Relaxed structures from a DFT study of the reaction Si-O + H2O → Si-OH + H-O of one molecule with one Si-O bond in amorphous Y2Si2O7

They can include metastable forms, forms that only their symmetry keeps from distorting, and reference structures, such as a clean host or a free molecule. Many lattices were held, and may come from another functional. Learned potentials proposed many of the starting structures, and made any amorphous part.

A cell of the film with the gas or its products, at a minimum along the reaction's path (2 H, 71 O, 20 Si and 20 Y atoms), relaxed in r2SCAN+rVV10:
113
Lattice="11.1059 0.0941 0.065 0.0935 11.8725 0.4058 0.0668 0.4114 10.7812" pbc="T T T"
O 4.603 0.436 0.084
O 9.596 2.889 0.329
O 4.741 3.797 0.619
Si 3.108 4.049 0.554
O 8.371 9.09 0.581
O 8.673 6.361 0.822
O 4.513 9.697 0.79
O 7.148 1.731 0.901
O 2.214 2.734 0.945
Si 8.139 2.999 0.954
O 11.149 7.529 0.968
Si 10.296 6.151 1.188
H 4.75 1.297 1.255
O 1.044 0.315 1.429
O 2.739 5.245 1.637
Y 6.457 5.424 1.606
O 10.45 10.339 1.562
Si 4.978 11.022 1.561
Si 3.319 6.812 1.714
H 4.815 2.746 1.758
Si 0.892 10.572 1.775
O 6.475 11.161 2.109
O 4.795 1.806 2.153
O 4.882 6.882 2.184
O 7.958 3.72 2.415
Y 8.535 10.411 2.423
O 9.155 0.768 2.606
O 10.346 5.712 2.717
O 2.487 7.789 2.678
Y 2.571 1.149 2.766
O 3.878 11.193 2.78
Y 6.958 1.153 3.089
O 1.202 9.896 3.214
Y 0.348 7.595 3.357
O 9.292 8.583 3.374
O 5.411 4.732 3.526
O 7.505 6.502 3.499
O 0.265 2.126 3.579
Si 9.996 1.349 3.887
O 3.423 2.835 4.023
O 1.452 5.755 4.133
Y 9.083 4.605 4.241
Y 3.144 9.479 4.174
Si 8.467 7.559 4.288
Si 4.876 3.547 4.425
O 7.428 10.977 4.526
Y 5.433 6.873 4.567
O 5.31 9.225 4.593
O 5.879 2.249 4.675
O 8.857 2.275 4.675
Y 1.483 3.67 4.792
O 9.531 6.727 5.16
O 3.405 7.255 5.177
O 2.771 11.808 5.184
O 10.419 11.902 5.189
O 7.511 8.371 5.343
Si 6.656 9.806 5.311
Si 1.993 6.499 5.487
O 0.863 7.649 5.741
O 7.556 4.579 5.844
O 10.72 4.172 5.902
O 4.536 3.943 5.95
Y 4.227 1.648 6.252
O 2.015 2.235 6.468
O 2.143 5.203 6.469
O 2.465 9.631 6.52
Y 7.844 2.531 6.737
O 5.671 6.321 6.733
Si 2.294 11.292 6.65
Si 10.369 11.447 6.734
O 6.395 10.189 6.858
O 9.841 9.974 6.999
O 9.376 0.748 7.134
O 6.139 0.88 7.138
Si 6.963 5.415 7.13
Y 10.026 7.796 7.184
O 0.799 11.514 7.218
Si 10.815 4.36 7.504
Y 3.946 5.147 7.709
O 3.356 11.875 7.71
O 8.112 6.326 7.792
Si 2.29 8.71 7.909
O 9.403 3.739 8.036
O 2.957 7.231 8.025
Si 2.09 2.435 8.077
O 6.373 4.204 8.12
O 10.9 5.886 8.103
Si 6.464 11.223 8.121
O 3.698 2.813 8.299
O 0.854 3.488 8.381
O 0.763 8.522 8.53
Si 8.787 0.534 8.713
O 7.826 1.811 8.944
O 7.917 11.106 8.889
O 3.078 9.563 9.003
O 1.745 1.313 9.194
O 5.393 10.754 9.194
O 9.307 8.021 9.45
Y 9.052 5.331 9.517
O 2.87 4.999 9.817
Y 1.454 6.688 9.815
Y 5.98 2.716 9.862
Y 3.272 11.501 9.941
Y 4.884 8.727 9.993
O 10.12 12.128 10.08
Y 10.631 9.871 10.325
O 6.703 7.538 10.46
Y 0.396 2.156 10.721
O 7.387 4.456 10.718
Si 8.211 8.091 10.655
O 10.926 5.585 10.819
O 3.245 7.6 10.916
O 1.588 10.503 11.126

A cell of the film with the gas or its products, at a minimum along the reaction's path (2 H, 71 O, 20 Si and 20 Y atoms), relaxed in r2SCAN+rVV10:
113
Lattice="11.1059 0.0941 0.065 0.0935 11.8725 0.4058 0.0668 0.4114 10.7812" pbc="T T T"
O 2.974 7.448 0.283
Si 3.265 4.106 0.416
O 4.904 3.938 0.483
O 8.329 9.139 0.547
O 2.349 2.775 0.601
H 4.519 1.2 0.792
O 9.779 2.658 0.812
O 8.629 6.445 0.828
O 0.061 7.357 0.896
O 4.271 10.239 0.999
O 7.159 1.795 1.083
Si 8.271 2.981 1.12
Si 10.237 6.113 1.142
O 1.203 0.211 1.312
Y 6.482 5.364 1.541
O 2.831 5.244 1.561
O 10.533 10.195 1.564
Si 0.988 10.469 1.622
Si 3.357 6.801 1.707
O 4.515 0.876 1.756
O 4.991 6.998 1.823
Si 4.958 11.09 2.172
O 6.55 11.056 2.182
Y 8.605 10.338 2.449
O 7.965 3.811 2.504
O 10.315 5.675 2.664
O 9.17 0.517 2.781
Y 2.498 0.854 2.913
O 1.441 9.725 2.998
O 2.842 7.526 3.056
Y 6.98 1.067 3.212
Y 0.338 7.556 3.247
O 5.252 4.716 3.325
O 3.192 2.849 3.445
O 9.303 8.503 3.392
O 4.116 10.878 3.523
O 0.279 1.945 3.647
O 7.304 6.658 3.615
Si 10.009 1.194 4.008
Si 4.553 3.495 4.082
Y 9.175 4.554 4.235
O 1.299 5.679 4.166
Y 5.128 6.75 4.381
Si 8.42 7.559 4.366
O 5.519 2.207 4.455
Y 3.032 9.327 4.536
O 8.834 2.15 4.7
O 7.249 10.945 4.662
Y 1.508 3.555 4.775
O 5.346 8.933 4.957
O 9.502 6.639 5.138
O 2.406 11.63 5.204
O 10.466 11.815 5.414
O 3.997 3.99 5.541
Si 1.728 6.439 5.537
Si 6.663 9.728 5.544
O 3.276 6.911 5.569
O 0.789 7.777 5.572
O 7.839 8.529 5.573
O 7.598 4.478 5.754
O 10.661 4.04 5.896
O 2.016 2.154 6.409
Y 4.465 1.851 6.463
O 5.644 6.167 6.467
O 1.644 5.174 6.612
O 2.485 9.654 6.741
Si 2.327 11.337 6.764
Y 8.203 2.652 6.882
Si 6.97 5.399 6.949
Si 10.495 11.498 6.989
Y 9.859 7.903 7.096
O 6.475 10.195 7.093
O 6.324 0.957 7.237
O 9.548 0.855 7.316
Si 10.991 4.563 7.433
O 9.965 10.07 7.435
Y 3.794 5.357 7.485
O 0.91 11.556 7.505
O 8.037 6.421 7.589
O 3.561 11.925 7.613
Si 2.082 2.542 7.983
O 6.499 4.215 8.028
O 10.84 6.102 8.04
O 3.619 3.135 8.086
O 9.554 3.938 8.082
O 2.858 7.236 8.121
Si 2.416 8.774 8.145
Si 6.574 11.3 8.297
O 0.875 3.57 8.392
O 0.899 8.657 8.752
Si 8.914 0.646 8.88
O 8.051 11.228 9.044
O 1.862 1.393 9.091
O 8.032 1.964 9.083
O 3.441 9.554 9.081
Y 8.975 5.557 9.362
O 9.278 8.022 9.408
O 5.556 10.917 9.466
O 3.017 5.201 9.742
Y 6.197 2.944 9.893
Y 1.428 6.707 9.871
Y 3.351 11.584 9.911
O 4.441 1.605 10.114
H 3.658 2.197 10.151
Y 10.62 9.928 10.191
O 10.249 12.234 10.234
O 6.71 7.582 10.331
Y 4.962 8.934 10.532
Si 8.192 8.145 10.623
Y 0.501 2.193 10.678
O 10.799 5.547 10.742
O 7.682 4.444 10.772
O 1.573 10.493 10.911

A cell of the film after the reaction (2 H, 71 O, 20 Si and 20 Y atoms), relaxed in r2SCAN+rVV10:
113
Lattice="11.1059 0.0941 0.065 0.0935 11.8725 0.4058 0.0668 0.4114 10.7812" pbc="T T T"
H 4.295 1.117 0.338
O 3.052 7.471 0.277
Si 3.178 4.095 0.526
O 4.821 3.896 0.578
O 7.53 9.02 0.739
O 2.203 2.823 0.824
O 9.765 2.674 0.932
O 8.661 6.518 0.92
O 4.362 10.132 0.927
O 0.173 7.285 0.979
O 7.112 1.861 1.142
O 4.071 0.792 1.247
Si 8.256 3.012 1.193
Si 10.261 6.106 1.156
O 10.301 10.138 1.318
O 0.895 0.204 1.374
O 2.81 5.301 1.63
Y 6.474 5.356 1.644
Si 0.744 10.463 1.577
Si 3.365 6.847 1.725
O 5.003 7.006 1.876
Si 4.847 11.174 2.042
O 6.418 11.33 2.22
Y 8.423 10.323 2.382
O 7.943 3.806 2.598
O 10.332 5.598 2.657
O 9.175 0.478 2.795
Y 2.357 0.987 2.78
O 1.196 9.677 2.942
O 2.837 7.583 3.077
Y 7.044 1.119 3.303
Y 0.314 7.484 3.285
O 9.265 8.502 3.283
O 5.224 4.724 3.431
O 3.969 11.035 3.384
O 3.199 2.849 3.541
O 7.29 6.619 3.584
O 0.269 1.984 3.69
Si 10.019 1.181 3.998
Si 4.559 3.484 4.192
Y 9.262 4.523 4.249
O 1.272 5.612 4.249
Si 8.422 7.54 4.271
Y 5.103 6.811 4.387
Y 2.953 9.455 4.424
O 5.528 2.192 4.533
O 7.287 10.895 4.59
O 8.853 2.137 4.71
Y 1.535 3.498 4.923
O 5.295 9.021 4.926
O 9.562 6.675 5.042
O 2.337 11.673 5.164
O 10.5 11.817 5.412
O 7.817 8.475 5.48
Si 6.684 9.703 5.489
Si 1.724 6.4 5.596
O 3.282 6.809 5.601
O 0.801 7.75 5.629
O 4.03 3.941 5.671
O 7.659 4.532 5.769
O 10.64 3.991 6.035
O 5.677 6.221 6.463
Y 4.583 1.839 6.646
O 2.096 2.169 6.572
O 1.626 5.157 6.708
O 2.524 9.667 6.695
Si 2.349 11.362 6.727
Y 8.312 2.745 6.911
Si 7.018 5.479 6.934
Y 9.892 7.907 7.033
Si 10.526 11.538 6.984
O 6.503 0.838 7.111
O 6.665 10.093 7.068
O 9.575 0.895 7.303
O 10.01 10.101 7.45
Y 3.843 5.373 7.518
O 8.105 6.514 7.532
O 0.941 11.559 7.53
Si 11.018 4.589 7.553
O 3.598 11.9 7.587
Si 2.18 2.588 8.138
O 6.573 4.339 8.072
O 10.827 6.163 8.075
O 2.907 7.235 8.142
Si 2.488 8.779 8.106
O 3.711 3.198 8.232
O 9.58 3.996 8.234
Si 6.745 11.223 8.234
O 0.905 3.571 8.505
O 0.96 8.685 8.705
Si 8.94 0.745 8.882
O 7.987 2.009 9.07
O 3.506 9.544 9.064
O 8.184 11.234 9.11
O 1.985 1.424 9.229
Y 8.885 5.671 9.401
O 5.703 10.808 9.38
H 5.546 0.488 9.648
O 4.953 1.286 9.634
O 9.231 8.256 9.573
O 10.23 0.54 9.779
O 2.938 5.171 9.837
Y 6.156 3.095 9.946
Y 1.451 6.754 9.919
Y 10.68 10.082 9.904
Y 3.35 11.525 9.909
O 6.762 7.287 10.242
Y 5.122 8.865 10.512
Y 0.443 2.255 10.679
O 10.75 5.577 10.703
Si 8.075 8.138 10.726
O 7.702 4.499 10.856
O 1.508 10.553 10.91

A cell of the film with the gas or its products, at a minimum along the reaction's path (2 H, 71 O, 20 Si and 20 Y atoms), relaxed in r2SCAN+rVV10:
113
Lattice="11.1059 0.0941 0.065 0.0935 11.8725 0.4058 0.0668 0.4114 10.7812" pbc="T T T"
O 4.888 3.972 0.573
Si 3.265 4.086 0.622
O 8.677 6.179 0.618
O 8.607 8.849 0.612
O 11.158 7.213 0.749
O 9.678 2.744 0.995
Si 10.264 5.864 1.01
O 4.309 10.179 1.042
O 7.06 1.823 1.091
O 2.449 2.758 1.095
Si 8.141 3.024 1.147
O 0.829 0.495 1.169
Y 6.384 5.438 1.52
Si 5.192 11.477 1.481
Si 1.113 10.745 1.567
O 2.765 5.278 1.663
Si 3.137 6.889 1.686
O 6.737 11.105 1.777
O 10.961 9.845 1.91
O 4.743 7.098 2.003
Y 8.817 10.569 1.995
O 4.62 0.364 2.456
O 7.802 3.908 2.483
O 10.285 5.582 2.57
O 9.136 0.6 2.746
Y 2.476 0.999 2.707
O 2.25 7.848 2.656
O 2.151 10.637 2.809
Y 6.828 0.952 3.133
Y 0.075 7.526 3.14
O 7.374 6.625 3.335
O 9.128 8.75 3.322
O 5.25 4.847 3.416
O 0.295 2.06 3.577
O 3.425 2.73 3.783
Si 10.016 1.296 3.93
O 1.317 5.702 4.001
Si 4.784 3.571 4.24
Y 9.069 4.572 4.193
Si 8.305 7.676 4.159
Y 5.358 6.925 4.408
Y 2.928 9.348 4.358
O 5.077 9.244 4.529
O 5.841 2.344 4.556
O 7.173 11.002 4.647
O 8.909 2.247 4.724
Y 1.54 3.633 4.716
O 9.435 6.811 4.954
O 3.328 7.183 5.078
O 2.757 11.73 5.234
Si 1.862 6.518 5.293
O 7.3 8.368 5.263
Si 6.408 9.789 5.318
O 10.533 11.924 5.309
O 0.828 7.803 5.39
O 4.272 3.967 5.732
O 7.529 4.444 5.735
O 10.737 4.218 5.801
Y 4.223 1.647 6.112
O 2.001 2.232 6.425
O 1.98 5.329 6.402
O 5.623 6.216 6.512
Y 7.841 2.408 6.743
O 2.498 9.606 6.657
Si 2.332 11.275 6.73
Si 10.433 11.426 6.831
Si 6.939 5.377 6.929
O 6.053 10.066 6.875
O 6.1 0.804 6.995
Y 9.973 7.819 7.015
O 9.927 9.936 6.993
O 9.432 0.635 7.307
Si 10.89 4.457 7.382
O 0.854 11.492 7.366
Y 3.901 5.198 7.543
O 8.086 6.372 7.473
O 3.423 11.917 7.713
Si 2.168 2.555 8.015
O 9.501 3.736 7.963
O 10.825 5.973 7.99
O 3.771 2.932 8.132
O 6.511 4.26 8.081
O 2.99 7.2 8.051
Si 2.429 8.718 8.075
Si 6.333 11.154 8.073
O 0.986 3.701 8.254
O 0.864 8.502 8.583
H 10.014 2.569 8.724
O 7.833 10.966 8.662
H 11.133 1.4 8.88
O 7.75 1.657 8.967
O 3.261 9.582 9.107
O 1.834 1.537 9.212
Si 8.766 12.189 9.24
O 10.376 1.836 9.323
Y 8.845 5.425 9.258
O 9.245 7.887 9.291
O 5.428 10.803 9.341
Y 1.43 6.521 9.681
O 2.88 4.917 9.874
Y 3.363 11.689 9.911
Y 6.017 2.793 9.961
Y 10.796 9.624 10.358
O 9.59 11.496 10.444
O 6.68 7.589 10.46
Y 4.855 8.935 10.515
O 4.812 1.088 10.64
Si 8.241 7.998 10.57
O 7.575 4.368 10.697
O 10.891 5.248 10.663
O 1.553 10.715 10.832
Y 0.552 2.769 10.852
O 3.017 7.692 10.901

A cell of the film after the reaction (2 H, 71 O, 20 Si and 20 Y atoms), relaxed in r2SCAN+rVV10:
113
Lattice="11.1059 0.0941 0.065 0.0935 11.8725 0.4058 0.0668 0.4114 10.7812" pbc="T T T"
O 9.494 2.685 0.295
O 8.856 6.07 0.412
O 0.151 7.116 0.672
O 8.702 8.746 0.661
Si 3.379 4.065 0.775
Si 8.088 2.994 0.988
O 4.953 3.749 0.964
Si 10.385 5.855 1.028
O 0.808 0.493 1.147
O 7.019 1.801 1.081
O 2.387 2.793 1.065
O 4.311 10.118 1.085
Y 6.45 5.398 1.542
Si 5.163 11.426 1.53
Si 1.12 10.745 1.563
O 2.824 5.283 1.752
Si 3.22 6.886 1.756
O 6.725 11.072 1.808
O 10.971 9.842 1.902
Y 8.818 10.529 1.936
O 4.822 7.059 2.073
O 8.052 3.871 2.37
O 4.62 0.306 2.524
O 10.23 5.7 2.602
O 9.151 0.607 2.667
Y 2.489 1.004 2.658
O 2.301 7.843 2.695
O 2.141 10.65 2.82
Y 6.808 0.939 3.085
Y 0.076 7.615 3.086
O 7.477 6.563 3.41
O 9.134 8.78 3.367
O 0.282 2.044 3.542
O 5.366 4.811 3.508
O 3.447 2.701 3.796
Si 9.996 1.288 3.883
O 1.295 5.64 3.953
Si 8.345 7.69 4.221
Si 4.785 3.568 4.302
Y 9.049 4.65 4.288
Y 2.923 9.309 4.358
Y 5.429 6.886 4.482
O 5.069 9.217 4.502
O 5.859 2.329 4.632
O 8.89 2.281 4.613
Y 1.487 3.58 4.688
O 7.098 11.064 4.756
O 9.45 6.846 5.072
O 3.362 7.071 5.084
Si 1.845 6.532 5.178
O 0.912 7.88 5.219
O 7.296 8.391 5.266
Si 6.362 9.778 5.333
O 2.722 11.735 5.252
O 10.433 11.959 5.329
O 4.186 3.966 5.758
O 7.48 4.408 5.825
O 10.802 4.209 6.021
Y 4.16 1.533 6.064
Y 7.617 2.209 6.408
O 1.788 5.419 6.386
O 2.024 2.323 6.507
O 5.744 6.283 6.566
O 2.507 9.564 6.666
Si 2.282 11.221 6.731
Si 10.383 11.401 6.84
O 6.041 0.644 6.909
O 5.926 9.936 6.893
O 9.933 9.887 6.935
Si 6.941 5.308 7.104
Y 9.976 7.763 7.164
Si 0.512 4.586 7.326
O 0.809 11.46 7.337
O 9.364 0.582 7.363
Y 4.014 5.171 7.628
O 8.198 6.107 7.746
O 3.358 11.868 7.723
Si 2.378 2.569 8.086
H 10.082 3.019 8.067
O 8.517 3.279 8.05
O 6.08 4.349 8.144
O 3.058 7.165 8.067
Si 2.484 8.679 8.093
Si 6.266 11.04 8.052
O 4.013 2.596 8.194
O 11.02 5.999 8.174
O 1.89 4.145 8.297
O 10.861 3.471 8.485
O 0.934 8.461 8.616
O 7.787 10.756 8.582
H 8.25 2.546 8.706
O 7.542 1.351 9.136
O 3.321 9.547 9.12
O 1.795 1.594 9.214
O 9.284 8.109 9.233
Si 8.633 11.998 9.204
Y 9.207 4.946 9.332
O 5.427 10.819 9.388
Y 1.658 6.463 9.79
Y 3.363 11.677 9.911
Y 5.839 2.798 9.953
O 3.374 5.047 10.025
Y 10.844 9.59 10.327
O 9.635 11.523 10.373
Si 8.324 7.935 10.521
Y 4.924 8.916 10.541
O 7.417 4.399 10.645
O 6.747 7.587 10.551
O 4.708 1.057 10.74
Y 0.575 2.7 10.697
O 1.584 10.709 10.841
O 11.185 5.159 10.873
O 3.101 7.719 10.981

A cell of the film after the gas was taken out (70 O, 20 Si and 20 Y atoms), relaxed in r2SCAN+rVV10:
110
Lattice="11.1059 0.0941 0.065 0.0935 11.8725 0.4058 0.0668 0.4114 10.7812" pbc="T T T"
O 9.556 2.601 0.55
O 4.828 3.957 0.585
Si 3.207 4.103 0.573
O 8.615 8.988 0.595
O 8.7 6.253 0.702
O 0.07 7.174 0.753
O 2.336 2.779 0.953
Si 8.113 2.991 1.042
O 4.333 10.156 1.01
O 0.833 0.517 1.145
O 6.942 1.877 1.087
Si 10.292 5.914 1.079
Si 5.195 11.476 1.428
Y 6.395 5.409 1.532
O 2.708 5.297 1.616
Si 1.079 10.764 1.6
Si 3.158 6.891 1.69
O 6.752 11.151 1.702
O 4.76 7.048 2.04
O 10.886 9.929 1.953
Y 8.735 10.482 2.29
O 4.602 0.35 2.405
O 7.962 3.858 2.416
O 10.314 5.595 2.634
O 9.097 0.691 2.707
Y 2.457 1.039 2.659
O 2.291 7.863 2.669
O 2.111 10.66 2.843
Y 6.789 0.973 3.086
Y 0.14 7.5 3.199
O 5.284 4.816 3.419
O 7.413 6.503 3.429
O 9.165 8.593 3.361
O 0.23 2.1 3.582
O 3.323 2.838 3.633
Si 9.964 1.325 3.936
O 1.355 5.722 4.043
Si 4.697 3.556 4.188
Y 9.059 4.543 4.227
Si 8.346 7.552 4.247
Y 3.014 9.375 4.323
Y 5.362 6.87 4.446
O 7.335 10.845 4.386
O 5.709 2.29 4.473
O 5.16 9.22 4.496
Y 1.509 3.642 4.744
O 8.858 2.248 4.755
O 9.459 6.728 5.082
O 3.339 7.204 5.112
Si 6.517 9.762 5.233
O 2.825 11.743 5.193
O 7.346 8.312 5.306
O 10.458 11.918 5.28
Si 1.879 6.525 5.356
O 0.823 7.786 5.465
O 4.199 3.942 5.692
O 7.54 4.452 5.799
O 10.707 4.167 5.869
Y 4.279 1.676 6.186
O 1.987 2.19 6.386
O 1.975 5.311 6.437
O 5.601 6.192 6.553
O 2.536 9.611 6.616
Si 2.366 11.284 6.676
O 6.207 10.201 6.756
Si 10.44 11.448 6.822
Y 7.971 2.481 6.863
O 6.167 0.861 7.044
Si 6.912 5.356 7.001
O 9.902 9.966 7.005
Y 10.007 7.831 7.095
O 9.491 0.698 7.321
O 0.88 11.479 7.272
Si 10.842 4.414 7.454
Y 3.864 5.165 7.576
O 8.036 6.338 7.613
O 3.436 11.914 7.693
Si 2.093 2.458 7.981
O 10.846 5.948 8.042
O 2.962 7.208 8.036
Si 2.409 8.727 8.037
O 9.482 3.737 8.081
O 6.392 4.189 8.067
Si 6.394 11.188 8.058
O 3.692 2.869 8.156
O 0.945 3.616 8.293
O 0.843 8.531 8.565
O 7.873 10.983 8.717
O 7.815 1.684 9.027
O 1.707 1.42 9.147
O 3.234 9.581 9.086
Si 8.806 12.221 9.222
O 5.43 10.762 9.254
Y 8.91 5.422 9.361
O 9.281 7.926 9.354
Y 1.431 6.583 9.726
O 2.904 4.986 9.814
Y 5.951 2.805 9.934
Y 3.324 11.655 9.89
O 9.863 11.741 10.31
Y 10.781 9.723 10.377
O 6.713 7.644 10.527
Y 4.871 8.934 10.465
O 4.774 1.067 10.582
Y 0.512 2.654 10.649
Si 8.272 8.063 10.63
O 7.481 4.427 10.693
O 10.911 5.287 10.742
O 3.056 7.722 10.911
O 1.574 10.667 10.904
